Relaxed crystal structures

CuCd3InS5 (P1), relaxed in r2SCAN:
{"group": "P1", "cell": {"a": 7.008, "b": 7.047, "c": 5.733, "alpha": 65.98, "beta": 65.83, "gamma": 80.66}, "sites": [["Cu", "1a", 0, 0, 0], ["In", "1a", 0.6044, 0.8105, 0.7996], ["Cd", "1a", 0.1924, 0.6043, 0.5937], ["Cd", "1a", 0.8125, 0.3976, 0.3953], ["Cd", "1a", 0.3947, 0.193, 0.2189], ["S", "1a", 0.2855, 0.9085, 0.1299], ["S", "1a", 0.9018, 0.7227, 0.9537], ["S", "1a", 0.5013, 0.507, 0.7548], ["S", "1a", 0.0941, 0.2807, 0.5869], ["S", "1a", 0.7219, 0.0898, 0.3325]]}

CuCd3InS5 (C2), relaxed in r2SCAN:
{"group": "C2", "cell": {"a": 20.711, "b": 5.716, "c": 8.149, "beta": 100.87}, "sites": [["Cd", "2a", 0, 0, 0], ["Cd", "2b", 0, 0.0061, 0.5], ["Cd", "4c", 0.0925, 0.5107, 0.2914], ["In", "4c", 0.1959, -0.0031, 0.6059], ["Cd", "4c", 0.3026, 0.4822, 0.9108], ["Cu", "4c", 0.4014, -0.0049, 0.201], ["S", "4c", 0.9927, 0.2602, 0.2472], ["S", "4c", 0.101, 0.7323, 0.5662], ["S", "4c", 0.1936, 0.2629, 0.8433], ["S", "4c", 0.5994, 0.2275, 0.0301], ["S", "4c", 0.7007, 0.7485, 0.3524]]}

CuHgZn2InS5 (P1), relaxed in r2SCAN:
{"group": "P1", "cell": {"a": 6.799, "b": 6.785, "c": 5.549, "alpha": 65.84, "beta": 66.02, "gamma": 80.69}, "sites": [["Cu", "1a", 0, 0, 0], ["In", "1a", 0.6088, 0.8022, 0.8017], ["Zn", "1a", 0.1925, 0.6004, 0.5978], ["Zn", "1a", 0.8141, 0.4051, 0.3927], ["Hg", "1a", 0.3886, 0.2, 0.2269], ["S", "1a", 0.2812, 0.8888, 0.1546], ["S", "1a", 0.9191, 0.7019, 0.9543], ["S", "1a", 0.5032, 0.5084, 0.7136], ["S", "1a", 0.0756, 0.3036, 0.5872], ["S", "1a", 0.731, 0.109, 0.3359]]}

LiTlCuInS4 (I-4), relaxed in r2SCAN:
{"group": "I-4", "cell": {"a": 5.662, "c": 11.209}, "sites": [["Cu", "2a", 0, 0, 0], ["Tl", "2b", 0, 0, 0.5], ["Li", "2c", 0, 0.5, 0.25], ["In", "2d", 0, 0.5, 0.75], ["S", "8g", 0.2252, 0.2335, 0.1239]]}

Li8Cu7In16S32 (P-4), no spin, relaxed in r2SCAN:
{"group": "P-4", "cell": {"a": 11.171, "c": 11.22}, "sites": [["Cu", "1c", 0.5, 0.5, 0], ["Cu", "2g", 0, 0.5, -0.0012], ["Cu", "4h", 0.2494, 0.2495, 0.4999], ["In", "1b", 0, 0, 0.5], ["In", "1d", 0.5, 0.5, 0.5], ["In", "2g", 0, 0.5, 0.5001], ["In", "4h", 0.247, 0.2479, 0.003], ["Li", "4h", 0.0013, 0.2478, 0.2483], ["Li", "4h", 0.5008, 0.2509, 0.2501], ["In", "4h", -0.0037, 0.2486, 0.7526], ["In", "4h", 0.5005, 0.2495, 0.7513], ["S", "4h", 0.1158, 0.1208, 0.1213], ["S", "4h", 0.6162, 0.1216, 0.1222], ["S", "4h", 0.1163, 0.6211, 0.1208], ["S", "4h", 0.6158, 0.6208, 0.1208], ["S", "4h", 0.3667, 0.3701, 0.6213], ["S", "4h", 0.8655, 0.3719, 0.621], ["S", "4h", 0.3659, 0.8712, 0.6216], ["S", "4h", 0.8672, 0.8697, 0.6218]]}

LiCuIn2S4 (I-4), relaxed in r2SCAN:
{"group": "I-4", "cell": {"a": 5.59, "c": 11.224}, "sites": [["Cu", "2a", 0, 0, 0], ["In", "2b", 0, 0, 0.5], ["Li", "2c", 0, 0.5, 0.25], ["In", "2d", 0, 0.5, 0.75], ["S", "8g", 0.2322, 0.242, 0.1214]]}

Li3Tl3Cu2In2S10 (C2), relaxed in r2SCAN:
{"group": "C2", "cell": {"a": 5.653, "b": 28.326, "c": 5.676, "beta": 90.01}, "sites": [["Li", "2a", 0, 0, 0], ["Tl", "2b", 0, 0.5, 0.5], ["Cu", "2a", 0, 0.602, 0], ["Tl", "2b", 0, 0.1001, 0.5], ["Li", "2b", 0, 0.7004, 0.5], ["In", "2a", 0, 0.2001, 0], ["Li", "2b", 0, 0.3003, 0.5], ["In", "2a", 0, 0.7997, 0], ["Cu", "2b", 0, 0.8986, 0.5], ["Tl", "2a", 0, 0.3994, 0], ["S", "4c", 0.2626, 0.0527, 0.2168], ["S", "4c", 0.2725, 0.1504, 0.7635], ["S", "4c", 0.2479, 0.2502, 0.2587], ["S", "4c", 0.2664, 0.3498, 0.7265], ["S", "4c", 0.2827, 0.4474, 0.262]]}

NaLi2Tl3Cu2In2S10 (C2), relaxed in r2SCAN:
{"group": "C2", "cell": {"a": 5.715, "b": 28.611, "c": 5.732, "beta": 90}, "sites": [["Na", "2a", 0, -0.0001, 0], ["Tl", "2b", 0, 0.4999, 0.5], ["Cu", "2a", 0, 0.6061, 0], ["Tl", "2b", 0, 0.103, 0.5], ["Li", "2b", 0, 0.701, 0.5], ["In", "2a", 0, 0.2016, 0], ["Li", "2b", 0, 0.3, 0.5], ["In", "2a", 0, 0.7978, 0], ["Cu", "2b", 0, 0.8942, 0.5], ["Tl", "2a", 0, 0.3963, 0], ["S", "4c", 0.2798, 0.0576, 0.2322], ["S", "4c", 0.2686, 0.1525, 0.7656], ["S", "4c", 0.2475, 0.2502, 0.2591], ["S", "4c", 0.2686, 0.3474, 0.7307], ["S", "4c", 0.2673, 0.4422, 0.279]]}

Na2LiTl3Cu2In2S10 (C2), relaxed in r2SCAN:
{"group": "C2", "cell": {"a": 5.782, "b": 28.621, "c": 5.857, "beta": 90}, "sites": [["Na", "2a", 0, 0, 0], ["Tl", "2b", 0, 0.4981, 0.5], ["Cu", "2a", 0, 0.602, 0], ["Tl", "2b", 0, 0.1005, 0.5], ["Na", "2b", 0, 0.7005, 0.5], ["In", "2a", 0, 0.2016, 0], ["Li", "2b", 0, 0.3031, 0.5], ["In", "2a", 0, 0.8008, 0], ["Cu", "2b", 0, 0.8959, 0.5], ["Tl", "2a", 0, 0.3964, 0], ["S", "4c", 0.2826, 0.0556, 0.2384], ["S", "4c", 0.2539, 0.1479, 0.7828], ["S", "4c", 0.2327, 0.2547, 0.2425], ["S", "4c", 0.2725, 0.3496, 0.7304], ["S", "4c", 0.2661, 0.4423, 0.2768]]}

NaLi2Tl3Cu2In2S10 (C2), relaxed in r2SCAN:
{"group": "C2", "cell": {"a": 5.63, "b": 28.636, "c": 5.805, "beta": 89.98}, "sites": [["Cu", "2a", 0, 0, 0], ["Tl", "2b", 0, 0.4964, 0.5], ["Cu", "2a", 0, 0.5931, 0], ["Tl", "2b", 0, 0.0949, 0.5], ["Li", "2b", 0, 0.6901, 0.5], ["In", "2a", 0, 0.1911, 0], ["Li", "2b", 0, 0.2877, 0.5], ["In", "2a", 0, 0.7882, 0], ["Na", "2b", 0, 0.8937, 0.5], ["Tl", "2a", 0, 0.393, 0], ["S", "4c", 0.25, 0.0461, 0.2141], ["S", "4c", 0.2753, 0.1419, 0.7675], ["S", "4c", 0.2527, 0.2389, 0.2586], ["S", "4c", 0.2415, 0.3361, 0.7503], ["S", "4c", 0.269, 0.4507, 0.2199]]}
